Relaxed surfaces of ScHf4N4 (I4/m)

Miller indices refer to the conventional cell with roughly a = 7.2 Å, c = 4.5 Å. A slab's termination, or an adsorbate's site, needn't be the most stable one. Unless it was free, the lattice is the bulk crystal's, which may come from another functional.

A (001) slab (16 Hf, 16 N and 4 Sc atoms), relaxed in RPBE:
36
Lattice="7.2611 0 0 0 7.2611 0 0 0 21.822" pbc="T T F"
N 5.05 0.74 7.446
N 0.74 2.211 7.446
N 6.521 5.05 7.446
N 2.211 6.521 7.446
Sc 0 0 7.574
Hf 2.8 1.353 7.604
Hf 5.908 2.8 7.604
Hf 1.353 4.461 7.604
Hf 4.461 5.908 7.604
N 2.913 1.438 9.741
N 5.823 2.913 9.741
N 1.438 4.348 9.741
N 4.348 5.823 9.741
Hf 5.032 0.775 9.811
Hf 0.775 2.229 9.811
Sc 3.631 3.631 9.785
Hf 6.486 5.032 9.811
Hf 2.229 6.486 9.811
Sc 0 0 12.037
Hf 2.855 1.402 12.011
Hf 5.859 2.855 12.011
Hf 1.402 4.406 12.011
Hf 4.406 5.859 12.011
N 5.068 0.718 12.081
N 0.718 2.193 12.081
N 6.543 5.068 12.081
N 2.193 6.543 12.081
Hf 4.984 0.831 14.218
Hf 0.831 2.277 14.218
Sc 3.631 3.631 14.248
Hf 6.43 4.984 14.218
Hf 2.277 6.43 14.218
N 2.891 1.42 14.376
N 5.841 2.891 14.376
N 1.42 4.37 14.376
N 4.37 5.841 14.376

A (001) slab with H added as an adsorbate (1 H, 16 Hf, 16 N and 4 Sc atoms), relaxed in RPBE with the first 18 atoms held:
37
Lattice="7.2611 0 0 0 7.2611 0 0 0 21.822" pbc="T T F"
N 5.05 0.74 6.196
N 0.74 2.211 6.196
N 6.521 5.05 6.196
N 2.211 6.521 6.196
Sc 0 0 6.324
Hf 2.8 1.353 6.354
Hf 5.908 2.8 6.354
Hf 1.353 4.461 6.354
Hf 4.461 5.908 6.354
N 2.913 1.438 8.491
N 5.823 2.913 8.491
Sc 3.631 3.631 8.535
N 1.438 4.348 8.491
N 4.348 5.823 8.491
Hf 5.032 0.775 8.561
Hf 0.775 2.229 8.561
Hf 6.486 5.032 8.561
Hf 2.229 6.486 8.561
Sc 0 0 10.746
N 5.069 0.719 10.831
Hf 2.854 1.4 10.759
N 0.719 2.192 10.831
Hf 5.861 2.854 10.759
Hf 1.4 4.407 10.759
N 6.542 5.069 10.831
Hf 4.407 5.861 10.759
N 2.192 6.542 10.831
H 0.004 7.26 12.861
Hf 4.976 0.83 12.972
Hf 0.83 2.285 12.972
Sc 3.631 3.631 13.005
Hf 6.431 4.975 12.972
Hf 2.285 6.431 12.972
N 2.895 1.421 13.13
N 5.84 2.894 13.129
N 1.421 4.366 13.13
N 4.367 5.841 13.13

A (001) slab with H added as an adsorbate (1 H, 16 Hf, 16 N and 4 Sc atoms), relaxed in RPBE with the first 18 atoms held:
37
Lattice="7.2611 0 0 0 7.2611 0 0 0 21.822" pbc="T T F"
N 5.05 0.74 6.196
N 0.74 2.211 6.196
N 6.521 5.05 6.196
N 2.211 6.521 6.196
Sc 0 0 6.324
Hf 2.8 1.353 6.354
Hf 5.908 2.8 6.354
Hf 1.353 4.461 6.354
Hf 4.461 5.908 6.354
N 2.913 1.438 8.491
N 5.823 2.913 8.491
Sc 3.631 3.631 8.535
N 1.438 4.348 8.491
N 4.348 5.823 8.491
Hf 5.032 0.775 8.561
Hf 0.775 2.229 8.561
Hf 6.486 5.032 8.561
Hf 2.229 6.486 8.561
N 5.067 0.718 10.83
Hf 2.857 1.373 10.756
N 0.734 2.198 10.822
Hf 5.862 2.863 10.77
Hf 1.401 4.413 10.755
Hf 4.421 5.858 10.774
N 2.207 6.534 10.847
Sc 0.005 7.253 10.794
N 6.544 5.067 10.858
Hf 0.831 2.26 12.939
Hf 4.964 0.83 12.953
Sc 3.678 3.645 12.992
N 1.502 4.267 13.011
Hf 6.533 5.042 13.038
Hf 2.21 6.411 13.035
N 2.877 1.411 13.124
N 5.871 2.902 13.143
N 4.378 5.857 13.142
H 0.535 6.173 14.338

A (001) slab with N added as an adsorbate (16 Hf, 17 N and 4 Sc atoms), relaxed in RPBE with the first 18 atoms held:
37
Lattice="7.2611 0 0 0 7.2611 0 0 0 21.822" pbc="T T F"
N 5.05 0.74 6.196
N 0.74 2.211 6.196
N 6.521 5.05 6.196
N 2.211 6.521 6.196
Sc 0 0 6.324
Hf 2.8 1.353 6.354
Hf 5.908 2.8 6.354
Hf 1.353 4.461 6.354
Hf 4.461 5.908 6.354
N 2.913 1.438 8.491
N 5.823 2.913 8.491
Sc 3.631 3.631 8.535
N 1.438 4.348 8.491
N 4.348 5.823 8.491
Hf 5.032 0.775 8.561
Hf 0.775 2.229 8.561
Hf 6.486 5.032 8.561
Hf 2.229 6.486 8.561
Sc 0 0 10.813
N 5.08 0.719 10.843
Hf 2.869 1.408 10.759
N 0.719 2.181 10.843
Hf 5.853 2.869 10.759
Hf 1.408 4.393 10.759
N 6.542 5.08 10.843
Hf 4.393 5.853 10.759
N 2.181 6.542 10.843
Hf 5.073 0.772 12.96
Hf 0.772 2.188 12.96
Sc 3.631 3.631 13.019
Hf 6.489 5.073 12.96
Hf 2.189 6.489 12.96
N 0 0 13.114
N 2.899 1.425 13.131
N 5.836 2.898 13.131
N 1.426 4.363 13.131
N 4.363 5.836 13.131

A (310) slab (16 Hf, 16 N and 4 Sc atoms), relaxed in RPBE:
36
Lattice="4.548 0 0 2.274 11.4808 0 0 0 22.0838" pbc="T T F"
N 4.548 4.616 7.521
N 2.274 6.892 7.548
N 4.548 9.178 7.486
N 2.274 11.45 7.529
Sc 4.548 2.255 7.614
Hf 2.274 4.729 7.645
Hf 2.274 9.177 7.645
Hf 4.548 6.955 7.746
Hf 4.548 11.315 7.739
N 4.548 2.28 9.849
N 2.274 4.601 9.815
Hf 4.548 4.551 9.79
N 2.274 0.026 9.893
Hf 4.548 0.047 9.897
N 4.548 6.868 9.87
Hf 2.274 2.333 9.975
Hf 2.274 6.82 9.96
Sc 4.548 9.176 9.956
Sc 2.274 4.601 12.128
Hf 4.548 6.957 12.124
Hf 4.548 11.444 12.109
N 4.548 0.017 12.235
Hf 4.548 2.249 12.187
N 2.274 2.27 12.191
N 2.274 6.909 12.214
Hf 2.274 9.226 12.294
N 4.548 9.176 12.269
Hf 2.274 2.462 14.345
Hf 2.274 6.822 14.338
Hf 4.548 4.599 14.439
Hf 4.548 9.048 14.439
Sc 4.548 0.041 14.47
N 4.548 6.885 14.536
N 4.548 2.327 14.555
N 2.274 4.599 14.598
N 2.274 9.161 14.563

A (310) slab with H added as an adsorbate (1 H, 32 Hf, 32 N and 8 Sc atoms), relaxed in RPBE with the first 36 atoms held:
73
Lattice="9.096 0 0 2.274 11.4808 0 0 0 22.0838" pbc="T T F"
N 4.548 9.178 6.236
N 9.096 9.178 6.236
N 4.548 4.616 6.271
N 9.096 4.616 6.271
N 2.274 6.892 6.298
N 6.822 6.892 6.298
N 2.274 11.45 6.279
N 6.822 11.45 6.279
Sc 4.548 2.255 6.364
Sc 9.096 2.255 6.364
Hf 2.274 4.729 6.395
Hf 6.822 4.729 6.395
Hf 2.274 9.177 6.395
Hf 6.822 9.177 6.395
Hf 4.548 6.955 6.496
Hf 9.096 6.955 6.496
Hf 4.548 11.315 6.489
Hf 9.096 11.315 6.489
Hf 4.548 4.551 8.54
Hf 9.096 4.551 8.54
N 2.274 0.026 8.643
Hf 4.548 0.047 8.647
N 6.822 0.026 8.643
Hf 9.096 0.047 8.647
N 4.548 2.28 8.599
N 9.096 2.28 8.599
N 2.274 4.601 8.565
N 6.822 4.601 8.565
N 4.548 6.868 8.62
N 9.096 6.868 8.62
Hf 2.274 2.333 8.725
Hf 6.822 2.333 8.725
Hf 2.274 6.82 8.71
Hf 6.822 6.82 8.71
Sc 4.548 9.176 8.706
Sc 9.096 9.176 8.706
Hf 9.098 2.242 10.944
N 2.279 2.284 10.931
Hf 4.556 2.258 10.934
Sc 2.269 4.609 10.863
Sc 6.821 4.596 10.88
Hf 4.548 6.963 10.869
Hf 9.085 6.96 10.868
Hf 4.546 11.445 10.87
Hf 9.105 11.439 10.855
N 0.006 0.016 11.006
N 4.551 0.024 10.989
N 6.831 2.258 10.956
N 2.269 6.909 10.964
N 6.816 6.91 10.97
Hf 2.281 9.225 11.037
N 4.543 9.175 11.022
Hf 6.807 9.228 11.042
N 9.095 9.173 11.026
Hf 2.276 2.483 13.063
Hf 6.836 2.458 13.109
Hf 2.268 6.822 13.079
Hf 6.811 6.823 13.092
Sc 4.508 0.034 13.206
Hf 4.555 4.599 13.204
Hf 9.093 4.601 13.194
Hf 4.521 9.07 13.241
Hf 9.086 9.051 13.183
N 4.548 2.336 13.306
N 9.114 2.333 13.308
N 2.275 4.611 13.336
N 4.539 6.884 13.281
N 9.087 6.888 13.277
N 2.219 9.118 13.259
N 6.81 9.17 13.306
Sc 2.429 11.46 13.293
N 6.823 4.597 13.353
H 4.129 10.572 14.515

A (310) slab with H added as an adsorbate (1 H, 32 Hf, 32 N and 8 Sc atoms), relaxed in RPBE with the first 36 atoms held:
73
Lattice="9.096 0 0 2.274 11.4808 0 0 0 22.0838" pbc="T T F"
N 4.548 9.178 6.236
N 9.096 9.178 6.236
N 4.548 4.616 6.271
N 9.096 4.616 6.271
N 2.274 6.892 6.298
N 6.822 6.892 6.298
N 2.274 11.45 6.279
N 6.822 11.45 6.279
Sc 4.548 2.255 6.364
Sc 9.096 2.255 6.364
Hf 2.274 4.729 6.395
Hf 6.822 4.729 6.395
Hf 2.274 9.177 6.395
Hf 6.822 9.177 6.395
Hf 4.548 6.955 6.496
Hf 9.096 6.955 6.496
Hf 4.548 11.315 6.489
Hf 9.096 11.315 6.489
Hf 4.548 4.551 8.54
Hf 9.096 4.551 8.54
N 2.274 0.026 8.643
Hf 4.548 0.047 8.647
N 6.822 0.026 8.643
Hf 9.096 0.047 8.647
N 4.548 2.28 8.599
N 9.096 2.28 8.599
N 2.274 4.601 8.565
N 6.822 4.601 8.565
N 4.548 6.868 8.62
N 9.096 6.868 8.62
Hf 2.274 2.333 8.725
Hf 6.822 2.333 8.725
Hf 2.274 6.82 8.71
Hf 6.822 6.82 8.71
Sc 4.548 9.176 8.706
Sc 9.096 9.176 8.706
Hf 4.548 11.45 10.842
N 2.274 2.275 10.94
Hf 4.55 2.256 10.934
N 6.822 2.275 10.942
Hf 9.094 2.257 10.935
Sc 2.277 4.604 10.873
Sc 6.818 4.603 10.876
Hf 4.549 6.957 10.871
Hf 9.096 6.961 10.871
Hf 9.096 11.445 10.86
N 4.549 0.022 10.987
N 9.095 0.022 10.988
N 2.274 6.908 10.968
N 6.823 6.908 10.966
Hf 2.275 9.227 11.041
N 4.549 9.175 11.024
Hf 6.821 9.228 11.042
N 9.096 9.174 11.014
H 2.273 0.083 13.04
Hf 2.275 2.48 13.09
Hf 6.821 2.462 13.096
Hf 2.271 6.825 13.09
Hf 6.827 6.825 13.09
Sc 4.565 0.045 13.217
Sc 9.078 0.044 13.217
Hf 4.551 4.602 13.202
Hf 9.093 4.598 13.2
Hf 4.549 9.029 13.191
Hf 9.097 9.056 13.185
N 4.547 2.339 13.301
N 9.099 2.337 13.301
N 4.549 6.889 13.293
N 9.096 6.887 13.286
N 2.277 9.166 13.309
N 6.82 9.166 13.308
N 2.274 4.606 13.351
N 6.824 4.604 13.353

A (310) slab with N added as an adsorbate (32 Hf, 33 N and 8 Sc atoms), relaxed in RPBE with the first 36 atoms held:
73
Lattice="9.096 0 0 2.274 11.4808 0 0 0 22.0838" pbc="T T F"
N 4.548 9.178 6.236
N 9.096 9.178 6.236
N 4.548 4.616 6.271
N 9.096 4.616 6.271
N 2.274 6.892 6.298
N 6.822 6.892 6.298
N 2.274 11.45 6.279
N 6.822 11.45 6.279
Sc 4.548 2.255 6.364
Sc 9.096 2.255 6.364
Hf 2.274 4.729 6.395
Hf 6.822 4.729 6.395
Hf 2.274 9.177 6.395
Hf 6.822 9.177 6.395
Hf 4.548 6.955 6.496
Hf 9.096 6.955 6.496
Hf 4.548 11.315 6.489
Hf 9.096 11.315 6.489
Hf 4.548 4.551 8.54
Hf 9.096 4.551 8.54
N 2.274 0.026 8.643
Hf 4.548 0.047 8.647
N 6.822 0.026 8.643
Hf 9.096 0.047 8.647
N 4.548 2.28 8.599
N 9.096 2.28 8.599
N 2.274 4.601 8.565
N 6.822 4.601 8.565
N 4.548 6.868 8.62
N 9.096 6.868 8.62
Hf 2.274 2.333 8.725
Hf 6.822 2.333 8.725
Hf 2.274 6.82 8.71
Hf 6.822 6.82 8.71
Sc 4.548 9.176 8.706
Sc 9.096 9.176 8.706
Hf 9.097 11.44 10.848
Hf 4.565 2.26 10.926
Hf 9.078 2.262 10.928
Sc 2.279 4.601 10.88
Sc 6.816 4.604 10.882
Hf 4.547 6.954 10.866
Hf 9.098 6.957 10.877
Hf 4.547 11.452 10.898
N 0.009 0.023 10.983
N 4.539 0.022 10.984
N 2.274 2.26 10.95
N 6.822 2.26 10.954
N 2.277 6.905 10.973
N 6.819 6.907 10.973
Hf 2.26 9.213 11.028
N 4.548 9.194 11.018
Hf 6.835 9.214 11.026
N 9.096 9.177 11.025
Hf 2.275 2.367 13.08
Hf 6.819 2.469 13.104
Hf 2.293 6.832 13.096
Hf 6.803 6.83 13.094
Sc 0.089 0.04 13.204
N 2.275 0.012 13.224
Sc 4.46 0.04 13.203
Hf 4.529 4.599 13.185
Hf 9.115 4.592 13.182
Hf 9.096 9.046 13.188
Hf 4.548 9.155 13.157
N 4.558 2.325 13.3
N 9.086 2.329 13.301
N 2.277 4.59 13.341
N 6.819 4.602 13.341
N 4.544 6.897 13.315
N 9.099 6.885 13.295
N 2.262 9.167 13.297
N 6.834 9.168 13.293

A (001) slab with OH added as an adsorbate (1 H, 16 Hf, 16 N, 1 O and 4 Sc atoms), relaxed in RPBE with the first 18 atoms held:
38
Lattice="7.2611 0 0 0 7.2611 0 0 0 21.822" pbc="T T F"
N 5.05 0.74 6.196
N 0.74 2.211 6.196
N 6.521 5.05 6.196
N 2.211 6.521 6.196
Sc 0 0 6.324
Hf 2.8 1.353 6.354
Hf 5.908 2.8 6.354
Hf 1.353 4.461 6.354
Hf 4.461 5.908 6.354
N 2.913 1.438 8.491
N 5.823 2.913 8.491
Sc 3.631 3.631 8.535
N 1.438 4.348 8.491
N 4.348 5.823 8.491
Hf 5.032 0.775 8.561
Hf 0.775 2.229 8.561
Hf 6.486 5.032 8.561
Hf 2.229 6.486 8.561
Hf 2.868 1.4 10.773
N 0.719 2.191 10.825
Hf 5.863 2.84 10.778
Hf 1.37 4.404 10.758
Hf 4.418 5.863 10.751
N 2.199 6.53 10.823
Sc 7.248 7.253 10.81
N 5.068 0.719 10.855
N 6.53 5.052 10.851
Hf 2.261 6.433 12.94
Hf 0.85 2.296 12.956
Sc 3.638 3.589 12.991
N 4.267 5.755 12.983
Hf 5.05 0.742 13.065
N 2.923 1.404 13.127
N 5.858 2.883 13.138
N 1.416 4.392 13.129
Hf 6.408 5.044 13.063
O 6.063 6.689 14.615
H 6.917 7.091 14.868

A (001) slab with OH added as an adsorbate (1 H, 16 Hf, 16 N, 1 O and 4 Sc atoms), relaxed in RPBE with the first 18 atoms held:
38
Lattice="7.2611 0 0 0 7.2611 0 0 0 21.822" pbc="T T F"
N 5.05 0.74 6.196
N 0.74 2.211 6.196
N 6.521 5.05 6.196
N 2.211 6.521 6.196
Sc 0 0 6.324
Hf 2.8 1.353 6.354
Hf 5.908 2.8 6.354
Hf 1.353 4.461 6.354
Hf 4.461 5.908 6.354
N 2.913 1.438 8.491
N 5.823 2.913 8.491
Sc 3.631 3.631 8.535
N 1.438 4.348 8.491
N 4.348 5.823 8.491
Hf 5.032 0.775 8.561
Hf 0.775 2.229 8.561
Hf 6.486 5.032 8.561
Hf 2.229 6.486 8.561
Sc 0.009 0.029 10.826
N 5.057 0.736 10.836
Hf 2.826 1.411 10.758
Hf 5.891 2.857 10.765
Hf 1.399 4.396 10.769
N 6.547 5.075 10.822
Hf 4.409 5.867 10.755
N 2.19 6.546 10.831
N 0.724 2.203 10.858
Hf 4.972 0.83 12.95
Hf 6.424 4.998 12.946
Sc 3.633 3.646 12.992
Hf 2.285 6.427 12.955
N 2.914 1.423 13.076
N 5.817 2.899 13.094
N 1.415 4.391 13.113
N 4.372 5.849 13.127
Hf 0.822 2.282 13.241
O 0.793 1.95 15.224
H 0.09 2.009 15.882

A (310) slab with OH added as an adsorbate (1 H, 32 Hf, 32 N, 1 O and 8 Sc atoms), relaxed in RPBE with the first 36 atoms held:
74
Lattice="9.096 0 0 2.274 11.4808 0 0 0 22.0838" pbc="T T F"
N 4.548 9.178 6.236
N 9.096 9.178 6.236
N 4.548 4.616 6.271
N 9.096 4.616 6.271
N 2.274 6.892 6.298
N 6.822 6.892 6.298
N 2.274 11.45 6.279
N 6.822 11.45 6.279
Sc 4.548 2.255 6.364
Sc 9.096 2.255 6.364
Hf 2.274 4.729 6.395
Hf 6.822 4.729 6.395
Hf 2.274 9.177 6.395
Hf 6.822 9.177 6.395
Hf 4.548 6.955 6.496
Hf 9.096 6.955 6.496
Hf 4.548 11.315 6.489
Hf 9.096 11.315 6.489
Hf 4.548 4.551 8.54
Hf 9.096 4.551 8.54
N 2.274 0.026 8.643
Hf 4.548 0.047 8.647
N 6.822 0.026 8.643
Hf 9.096 0.047 8.647
N 4.548 2.28 8.599
N 9.096 2.28 8.599
N 2.274 4.601 8.565
N 6.822 4.601 8.565
N 4.548 6.868 8.62
N 9.096 6.868 8.62
Hf 2.274 2.333 8.725
Hf 6.822 2.333 8.725
Hf 2.274 6.82 8.71
Hf 6.822 6.82 8.71
Sc 4.548 9.176 8.706
Sc 9.096 9.176 8.706
Hf 9.087 2.24 10.945
N 2.257 2.263 10.949
Hf 4.539 2.26 10.927
N 6.815 2.276 10.934
Sc 2.271 4.593 10.874
Sc 6.83 4.609 10.871
Hf 4.561 6.959 10.866
Hf 9.101 6.975 10.875
Hf 4.53 11.441 10.859
Hf 9.107 11.434 10.882
N 4.544 0.025 10.98
N 9.093 0.015 11.014
N 2.283 6.908 10.96
N 6.832 6.913 10.967
Hf 2.266 9.231 11.034
N 4.55 9.173 11.024
Hf 6.842 9.229 11.043
N 9.104 9.172 11.031
Hf 2.257 2.463 13.101
Hf 6.803 2.487 13.069
Hf 2.289 6.81 13.074
Hf 6.84 6.832 13.091
Sc 4.526 0.058 13.178
Hf 4.547 4.602 13.184
Hf 9.088 4.601 13.21
Hf 4.564 9.042 13.18
N 2.357 9.08 13.219
N 4.533 2.34 13.295
N 9.078 2.336 13.308
N 2.27 4.593 13.346
N 6.822 4.624 13.346
N 4.562 6.886 13.273
N 9.11 6.897 13.281
Hf 9.137 9.09 13.286
N 6.848 9.188 13.319
Sc 11.207 11.472 13.362
O 9.834 10.434 14.857
H 9.2 11.07 15.228

A (310) slab with OH added as an adsorbate (1 H, 32 Hf, 32 N, 1 O and 8 Sc atoms), relaxed in RPBE with the first 36 atoms held:
74
Lattice="9.096 0 0 2.274 11.4808 0 0 0 22.0838" pbc="T T F"
N 4.548 9.178 6.236
N 9.096 9.178 6.236
N 4.548 4.616 6.271
N 9.096 4.616 6.271
N 2.274 6.892 6.298
N 6.822 6.892 6.298
N 2.274 11.45 6.279
N 6.822 11.45 6.279
Sc 4.548 2.255 6.364
Sc 9.096 2.255 6.364
Hf 2.274 4.729 6.395
Hf 6.822 4.729 6.395
Hf 2.274 9.177 6.395
Hf 6.822 9.177 6.395
Hf 4.548 6.955 6.496
Hf 9.096 6.955 6.496
Hf 4.548 11.315 6.489
Hf 9.096 11.315 6.489
Hf 4.548 4.551 8.54
Hf 9.096 4.551 8.54
N 2.274 0.026 8.643
Hf 4.548 0.047 8.647
N 6.822 0.026 8.643
Hf 9.096 0.047 8.647
N 4.548 2.28 8.599
N 9.096 2.28 8.599
N 2.274 4.601 8.565
N 6.822 4.601 8.565
N 4.548 6.868 8.62
N 9.096 6.868 8.62
Hf 2.274 2.333 8.725
Hf 6.822 2.333 8.725
Hf 2.274 6.82 8.71
Hf 6.822 6.82 8.71
Sc 4.548 9.176 8.706
Sc 9.096 9.176 8.706
Hf 9.093 2.25 10.93
N 2.274 2.273 10.937
Hf 4.551 2.251 10.929
N 6.821 2.269 10.936
Sc 2.272 4.603 10.869
Sc 6.824 4.594 10.873
Hf 4.551 6.986 10.881
Hf 9.096 6.966 10.87
Hf 4.55 11.42 10.889
Hf 9.096 11.441 10.852
N 4.547 0.014 10.996
N 9.097 0.012 10.991
N 2.276 6.906 10.961
N 6.823 6.906 10.963
Hf 2.299 9.221 11.046
N 4.548 9.179 11.038
Hf 6.799 9.223 11.04
N 9.097 9.172 11.033
Hf 2.273 2.464 13.069
Hf 6.821 2.458 13.092
Hf 2.269 6.809 13.08
Hf 6.832 6.807 13.08
Sc 4.561 0.046 13.215
Sc 9.076 0.049 13.201
Hf 4.55 4.595 13.184
Hf 9.096 4.589 13.185
Hf 9.096 9.04 13.191
N 4.547 2.33 13.303
N 9.098 2.326 13.303
N 2.275 4.599 13.334
N 6.823 4.595 13.34
N 4.549 6.872 13.277
N 9.097 6.879 13.279
N 6.847 9.148 13.264
N 2.256 9.154 13.281
Hf 4.552 9.036 13.43
O 4.614 9.542 15.378
H 3.902 9.712 16.007

A (001) slab with O added as an adsorbate (16 Hf, 16 N, 1 O and 4 Sc atoms), relaxed in RPBE with the first 18 atoms held:
37
Lattice="7.2611 0 0 0 7.2611 0 0 0 21.822" pbc="T T F"
N 5.05 0.74 6.196
N 0.74 2.211 6.196
N 6.521 5.05 6.196
N 2.211 6.521 6.196
Sc 0 0 6.324
Hf 2.8 1.353 6.354
Hf 5.908 2.8 6.354
Hf 1.353 4.461 6.354
Hf 4.461 5.908 6.354
N 2.913 1.438 8.491
N 5.823 2.913 8.491
Sc 3.631 3.631 8.535
N 1.438 4.348 8.491
N 4.348 5.823 8.491
Hf 5.032 0.775 8.561
Hf 0.775 2.229 8.561
Hf 6.486 5.032 8.561
Hf 2.229 6.486 8.561
Sc 0 0 10.823
N 5.089 0.71 10.829
Hf 2.875 1.417 10.76
N 0.71 2.172 10.829
Hf 5.844 2.875 10.76
Hf 1.417 4.386 10.76
N 6.551 5.089 10.829
Hf 4.386 5.845 10.76
N 2.172 6.551 10.829
Hf 4.992 0.82 12.945
Hf 0.82 2.268 12.944
Hf 6.441 4.991 12.945
Hf 2.269 6.441 12.945
Sc 3.63 3.631 12.984
O 0 0.001 13.098
N 2.881 1.41 13.145
N 5.851 2.881 13.145
N 1.41 4.381 13.145
N 4.381 5.851 13.145

A (310) slab with O added as an adsorbate (32 Hf, 32 N, 1 O and 8 Sc atoms), relaxed in RPBE with the first 36 atoms held:
73
Lattice="9.096 0 0 2.274 11.4808 0 0 0 22.0838" pbc="T T F"
N 4.548 9.178 6.236
N 9.096 9.178 6.236
N 4.548 4.616 6.271
N 9.096 4.616 6.271
N 2.274 6.892 6.298
N 6.822 6.892 6.298
N 2.274 11.45 6.279
N 6.822 11.45 6.279
Sc 4.548 2.255 6.364
Sc 9.096 2.255 6.364
Hf 2.274 4.729 6.395
Hf 6.822 4.729 6.395
Hf 2.274 9.177 6.395
Hf 6.822 9.177 6.395
Hf 4.548 6.955 6.496
Hf 9.096 6.955 6.496
Hf 4.548 11.315 6.489
Hf 9.096 11.315 6.489
Hf 4.548 4.551 8.54
Hf 9.096 4.551 8.54
N 2.274 0.026 8.643
Hf 4.548 0.047 8.647
N 6.822 0.026 8.643
Hf 9.096 0.047 8.647
N 4.548 2.28 8.599
N 9.096 2.28 8.599
N 2.274 4.601 8.565
N 6.822 4.601 8.565
N 4.548 6.868 8.62
N 9.096 6.868 8.62
Hf 2.274 2.333 8.725
Hf 6.822 2.333 8.725
Hf 2.274 6.82 8.71
Hf 6.822 6.82 8.71
Sc 4.548 9.176 8.706
Sc 9.096 9.176 8.706
Hf 4.549 11.442 10.85
N 2.274 2.265 10.945
Hf 4.531 2.264 10.927
Hf 9.112 2.262 10.927
Sc 2.27 4.6 10.882
Sc 6.825 4.607 10.874
Hf 4.548 6.959 10.874
Hf 9.097 6.951 10.866
Hf 9.096 11.444 10.853
N 4.563 0.022 10.99
N 9.081 0.021 10.991
N 6.822 2.253 10.953
N 2.274 6.906 10.965
N 6.822 6.904 10.965
Hf 2.287 9.214 11.029
N 4.548 9.176 11.018
Hf 6.809 9.212 11.032
N 9.096 9.192 11.027
Hf 6.825 2.45 13.075
Hf 2.271 2.458 13.1
Hf 2.275 6.827 13.088
Hf 6.822 6.824 13.089
Sc 4.595 0.045 13.182
O 6.821 0.016 13.221
Sc 9.048 0.044 13.183
Hf 4.548 4.592 13.181
Hf 9.096 4.605 13.177
Hf 4.548 9.057 13.187
Hf 9.096 9.058 13.163
N 4.555 2.323 13.311
N 9.089 2.321 13.31
N 2.273 4.601 13.347
N 6.824 4.594 13.341
N 4.55 6.887 13.297
N 9.094 6.893 13.315
N 2.271 9.174 13.306
N 6.827 9.173 13.307
